Relaxed structures from a DFT study of a free-standing (110) film of 2 cation layers cut from tetragonal (P42/nmc) ZrO2; indexed on a 3.6 × 3.6 × 5.2 Å cell, with 2 × (O replaced by 2 F) on each face per 26 Å² cell

They can include metastable forms, forms that only their symmetry keeps from distorting, and reference structures, such as a clean host or a free molecule. Many lattices were held, and may come from another functional. Learned potentials proposed many of the starting structures, and made any amorphous part.

A film (8 F, 4 O and 4 Zr atoms), relaxed in r2SCAN+rVV10:
16
Lattice="5.0837 0 0 0 5.2038 0 0 0 19" pbc="T T F"
F 1.61 3.583 6.986
F 4.152 4.224 6.986
F 1.192 1.097 7.288
F 3.734 1.506 7.288
Zr 0.111 2.739 8.15
Zr 2.653 5.068 8.149
O 3.448 3.354 9.207
O 0.906 4.454 9.207
O 3.448 0.752 9.793
O 0.906 1.852 9.793
Zr 0.111 0.137 10.851
Zr 2.653 2.466 10.851
F 1.193 3.7 11.712
F 3.735 4.108 11.712
F 1.61 0.982 12.014
F 4.152 1.622 12.014

A film (8 F, 4 O and 4 Zr atoms), relaxed in r2SCAN+rVV10:
16
Lattice="5.0837 0 0 0 5.2038 0 0 0 19.3" pbc="T T F"
F 3.522 1.151 7.016
F 4.059 3.752 7.015
F 1.04 0.626 7.51
F 1.458 3.228 7.509
Zr 4.871 2.195 8.238
Zr 2.712 4.797 8.238
O 4.05 0.607 9.38
O 3.532 3.209 9.379
O 0.991 2.03 9.92
O 1.509 4.632 9.92
Zr 0.17 0.444 11.063
Zr 2.33 3.046 11.062
F 4.001 2.012 11.791
F 3.584 4.613 11.791
F 1.519 1.488 12.284
F 0.982 4.09 12.285
